Relaxed structures from a DFT study of CH3C(N)NH adsorbed on Al/Co-terminated CoAl(110)

They can include metastable forms and reference structures, such as a clean host or a free molecule. Learned potentials proposed many of the starting structures, and made any amorphous part.

A slab (Al32C2Co32H4N2), relaxed in rev-vdW-DF2 with the first 32 atoms held:
72
Lattice="9.8332 0 0 -3.2777 9.2708 0 0 0 25" pbc="T T F"
Al 0 0 6
Co 2.458 0 6
Al 4.917 0 6
Co 7.375 0 6
Co -0.819 2.318 6
Al 1.639 2.318 6
Co 4.097 2.318 6
Al 6.555 2.318 6
Al -1.639 4.635 6
Co 0.819 4.635 6
Al 3.278 4.635 6
Co 5.736 4.635 6
Co -2.458 6.953 6
Al 0 6.953 6
Co 2.458 6.953 6
Al 4.917 6.953 6
Co 0.819 1.159 8.007
Al 3.278 1.159 8.007
Co 5.736 1.159 8.007
Al 8.194 1.159 8.007
Al 0 3.477 8.007
Co 2.458 3.477 8.007
Al 4.917 3.477 8.007
Co 7.375 3.477 8.007
Co -0.819 5.794 8.007
Al 1.639 5.794 8.007
Co 4.097 5.794 8.007
Al 6.555 5.794 8.007
Al -1.639 8.112 8.007
Co 0.819 8.112 8.007
Al 3.278 8.112 8.007
Co 5.736 8.112 8.007
Co 2.443 -0.001 9.975
Al 4.919 0 9.97
Al 9.83 -0.001 10.011
Co -0.81 2.316 9.994
Al 1.642 2.319 10.042
Co 4.099 2.342 10.037
Al 6.565 2.318 10.019
Al 3.288 4.636 10.017
Co 5.731 4.638 10.017
Al 8.194 4.631 9.99
Co 2.444 6.939 10.026
Al -0.018 6.958 10.017
Al 4.915 6.956 10.01
Co 7.366 6.954 9.997
Co 4.106 9.266 9.983
Co 0.856 4.63 10.058
Co 0.794 1.133 11.949
Co 5.731 1.103 11.897
Co 7.415 3.492 11.93
Co -0.889 5.759 11.919
Co 5.741 8.115 11.937
Co 0.829 8.194 11.905
Al 3.255 1.126 12.018
Co 4.125 5.731 11.972
Al 8.174 1.162 12.128
Al 0 3.467 12.115
Co 2.516 3.501 12.102
Al -1.629 8.092 12.13
Al 3.288 8.106 12.098
Al 6.535 5.784 12.155
Al 1.445 5.963 12.194
Al 5.054 3.41 12.275
N 2.808 5.24 13.24
N 3.785 3.232 13.787
C 2.778 4.14 14.03
H 3.74 2.391 14.375
H 0.942 4.574 15.045
C 1.867 4.007 15.211
H 1.618 2.955 15.408
H 2.368 4.424 16.102

A slab (Al32C2Co32H4N2), relaxed in rev-vdW-DF2 with the first 32 atoms held:
72
Lattice="9.8332 0 0 -3.2777 9.2708 0 0 0 25" pbc="T T F"
Al 0 0 6
Co 2.458 0 6
Al 4.917 0 6
Co 7.375 0 6
Co -0.819 2.318 6
Al 1.639 2.318 6
Co 4.097 2.318 6
Al 6.555 2.318 6
Al -1.639 4.635 6
Co 0.819 4.635 6
Al 3.278 4.635 6
Co 5.736 4.635 6
Co -2.458 6.953 6
Al 0 6.953 6
Co 2.458 6.953 6
Al 4.917 6.953 6
Co 0.819 1.159 8.007
Al 3.278 1.159 8.007
Co 5.736 1.159 8.007
Al 8.194 1.159 8.007
Al 0 3.477 8.007
Co 2.458 3.477 8.007
Al 4.917 3.477 8.007
Co 7.375 3.477 8.007
Co -0.819 5.794 8.007
Al 1.639 5.794 8.007
Co 4.097 5.794 8.007
Al 6.555 5.794 8.007
Al -1.639 8.112 8.007
Co 0.819 8.112 8.007
Al 3.278 8.112 8.007
Co 5.736 8.112 8.007
Al 0.013 0.009 10.041
Co 2.451 0.004 10.011
Co -0.799 2.321 10.022
Al 1.641 2.321 10.024
Co 4.087 2.32 10.017
Al 6.561 2.305 9.984
Co 0.834 4.631 10.047
Al 3.277 4.631 10.025
Co 5.734 4.632 9.983
Al 8.181 4.647 9.995
Co 2.46 6.926 10.02
Co -2.462 6.964 9.994
Al 0 6.957 9.991
Al 4.925 6.954 10.004
Al 1.656 9.252 10.011
Co 4.115 9.261 9.995
Co 5.808 1.135 11.926
Co 7.347 3.434 11.898
Co -0.826 5.841 11.9
Co 4.168 5.788 11.91
Co 0.848 8.052 11.932
Co 5.745 8.085 11.95
Al 3.425 1.056 12.096
Al 8.223 1.14 12.097
Co 0.977 1.17 12.06
Co 2.61 3.395 12.086
Al 5.001 3.435 12.095
Al -0.169 3.572 12.095
Al 6.59 5.766 12.136
Al -1.614 8.109 12.144
Al 3.286 8.084 12.14
Al 1.576 5.772 12.239
N 1.007 2.67 13.232
N 2.226 4.592 13.72
C 1.982 3.241 13.985
H 3.01 4.95 14.279
H 2.593 1.488 15.05
C 2.595 2.578 15.181
H 3.625 2.92 15.355
H 1.992 2.817 16.073

A slab (Al32C2Co32H4N2), relaxed in rev-vdW-DF2 with the first 32 atoms held:
72
Lattice="9.8332 0 0 -3.2777 9.2708 0 0 0 25" pbc="T T F"
Al 0 0 6
Co 2.458 0 6
Al 4.917 0 6
Co 7.375 0 6
Co -0.819 2.318 6
Al 1.639 2.318 6
Co 4.097 2.318 6
Al 6.555 2.318 6
Al -1.639 4.635 6
Co 0.819 4.635 6
Al 3.278 4.635 6
Co 5.736 4.635 6
Co -2.458 6.953 6
Al 0 6.953 6
Co 2.458 6.953 6
Al 4.917 6.953 6
Co 0.819 1.159 8.007
Al 3.278 1.159 8.007
Co 5.736 1.159 8.007
Al 8.194 1.159 8.007
Al 0 3.477 8.007
Co 2.458 3.477 8.007
Al 4.917 3.477 8.007
Co 7.375 3.477 8.007
Co -0.819 5.794 8.007
Al 1.639 5.794 8.007
Co 4.097 5.794 8.007
Al 6.555 5.794 8.007
Al -1.639 8.112 8.007
Co 0.819 8.112 8.007
Al 3.278 8.112 8.007
Co 5.736 8.112 8.007
Al 0.001 0 10.016
Co 2.473 0.015 10.015
Co -0.803 2.324 10.04
Al 1.638 2.321 9.984
Co 4.087 2.299 10.024
Al 6.557 2.319 9.994
Al -1.64 4.637 10.033
Co 0.815 4.632 10.021
Al 3.276 4.634 10.011
Co 5.727 4.639 9.994
Al 0 6.954 9.989
Co 2.462 6.95 10
Al 4.913 6.953 10.015
Co 7.366 6.958 9.99
Al 1.649 9.263 10.021
Co 4.1 9.265 9.996
Co 5.759 1.196 11.925
Co 0.798 1.253 11.944
Co 2.322 3.465 11.941
Co 7.329 3.464 11.93
Co 4.08 5.797 11.938
Co -0.829 5.859 11.925
Co 0.789 8.073 11.924
Co 5.721 8.118 11.941
Al 8.182 1.164 12.12
Al 4.875 3.481 12.114
Al 1.624 5.79 12.15
Al 6.551 5.792 12.119
Al -1.663 8.145 12.1
Al 3.251 8.127 12.125
Al 3.398 1.073 12.248
Al -0.139 3.627 12.506
N 2.127 2.043 13.232
C 1.286 2.083 14.294
N 0.341 3.027 14.315
H 2.032 0.246 15.124
H -0.272 3.009 15.132
C 1.515 1.157 15.453
H 0.573 0.884 15.947
H 2.16 1.665 16.19

A slab (Al32C2Co32H4N2), relaxed in rev-vdW-DF2 with the first 32 atoms held:
72
Lattice="9.8332 0 0 -3.2777 9.2708 0 0 0 25" pbc="T T F"
Al 0 0 6
Co 2.458 0 6
Al 4.917 0 6
Co 7.375 0 6
Co -0.819 2.318 6
Al 1.639 2.318 6
Co 4.097 2.318 6
Al 6.555 2.318 6
Al -1.639 4.635 6
Co 0.819 4.635 6
Al 3.278 4.635 6
Co 5.736 4.635 6
Co -2.458 6.953 6
Al 0 6.953 6
Co 2.458 6.953 6
Al 4.917 6.953 6
Co 0.819 1.159 8.007
Al 3.278 1.159 8.007
Co 5.736 1.159 8.007
Al 8.194 1.159 8.007
Al 0 3.477 8.007
Co 2.458 3.477 8.007
Al 4.917 3.477 8.007
Co 7.375 3.477 8.007
Co -0.819 5.794 8.007
Al 1.639 5.794 8.007
Co 4.097 5.794 8.007
Al 6.555 5.794 8.007
Al -1.639 8.112 8.007
Co 0.819 8.112 8.007
Al 3.278 8.112 8.007
Co 5.736 8.112 8.007
Co 2.455 0.009 9.988
Al 4.922 0.002 10.004
Co 7.369 0 10.007
Al 1.633 2.321 10.005
Co 4.103 2.307 9.985
Al 6.551 2.314 10.025
Co 8.998 2.325 10.023
Co 0.816 4.649 10.036
Al 3.277 4.637 9.996
Co 5.746 4.641 10.029
Al 8.188 4.618 10.017
Co -2.448 6.931 10.03
Co 2.453 6.949 10.017
Al 0.026 6.986 9.969
Al 4.908 6.952 10.026
Al 6.546 9.264 10.005
Co 0.807 1.144 11.921
Co 5.721 1.133 11.943
Co 2.521 3.453 11.894
Co 4.053 5.76 11.944
Co -0.844 5.915 11.862
Co 0.833 8.131 11.911
Co 5.722 8.124 11.941
Co 7.403 3.491 12.014
Al 3.263 1.145 12.131
Al 8.186 1.159 12.145
Al 4.922 3.455 12.097
Al -1.671 8.151 12.101
Al 0.057 3.42 12.164
Al 3.274 8.085 12.155
Al 1.601 5.745 12.301
Al 6.471 5.826 12.259
N 0.056 4.958 13.311
N 7.487 4.718 13.603
C -1.118 5.465 13.81
H 7.006 4.463 14.476
C -1.102 6.396 14.995
H -1.998 7.033 15.031
H -0.206 7.03 14.976
H -1.078 5.793 15.921

A slab (Al32C2Co32H4N2), relaxed in rev-vdW-DF2 with the first 32 atoms held:
72
Lattice="9.8332 0 0 -3.2777 9.2708 0 0 0 25" pbc="T T F"
Al 0 0 6
Co 2.458 0 6
Al 4.917 0 6
Co 7.375 0 6
Co -0.819 2.318 6
Al 1.639 2.318 6
Co 4.097 2.318 6
Al 6.555 2.318 6
Al -1.639 4.635 6
Co 0.819 4.635 6
Al 3.278 4.635 6
Co 5.736 4.635 6
Co -2.458 6.953 6
Al 0 6.953 6
Co 2.458 6.953 6
Al 4.917 6.953 6
Co 0.819 1.159 8.007
Al 3.278 1.159 8.007
Co 5.736 1.159 8.007
Al 8.194 1.159 8.007
Al 0 3.477 8.007
Co 2.458 3.477 8.007
Al 4.917 3.477 8.007
Co 7.375 3.477 8.007
Co -0.819 5.794 8.007
Al 1.639 5.794 8.007
Co 4.097 5.794 8.007
Al 6.555 5.794 8.007
Al -1.639 8.112 8.007
Co 0.819 8.112 8.007
Al 3.278 8.112 8.007
Co 5.736 8.112 8.007
Co 2.443 0.003 9.998
Co 7.382 0.002 10.014
Al 1.654 2.326 9.985
Co 4.09 2.323 10.023
Al 6.565 2.315 10.03
Co 9.008 2.31 10.006
Co 5.741 4.612 10.033
Co 0.838 4.659 9.959
Al 8.164 4.651 10.015
Co 2.469 6.937 10.001
Al 4.914 6.941 10.009
Al 0.003 6.971 9.976
Co 7.367 6.957 9.997
Al 1.642 9.253 10.016
Al 6.553 9.266 10.036
Al 3.275 4.614 10.079
Co 5.756 1.141 11.919
Co 0.923 1.216 11.934
Al -0.063 3.647 11.86
Co -0.777 5.901 11.897
Co 0.806 8.045 11.936
Co 5.715 8.053 11.945
Co 7.352 3.43 12.023
Co 4.133 5.808 11.968
Al 3.373 1.057 12.105
Co 2.369 3.304 12.104
Al 1.686 5.769 12.141
Al 6.603 5.771 12.146
Al 8.251 1.078 12.214
Al 4.871 3.463 12.16
Al -1.667 8.149 12.155
Al 3.255 8.104 12.152
N 0.836 2.559 13.253
N 8.381 2.342 13.72
C -0.195 2.86 14.045
H 7.682 2.469 14.458
C -0.057 3.762 15.233
H -0.813 4.561 15.209
H 0.945 4.206 15.254
H -0.203 3.176 16.156
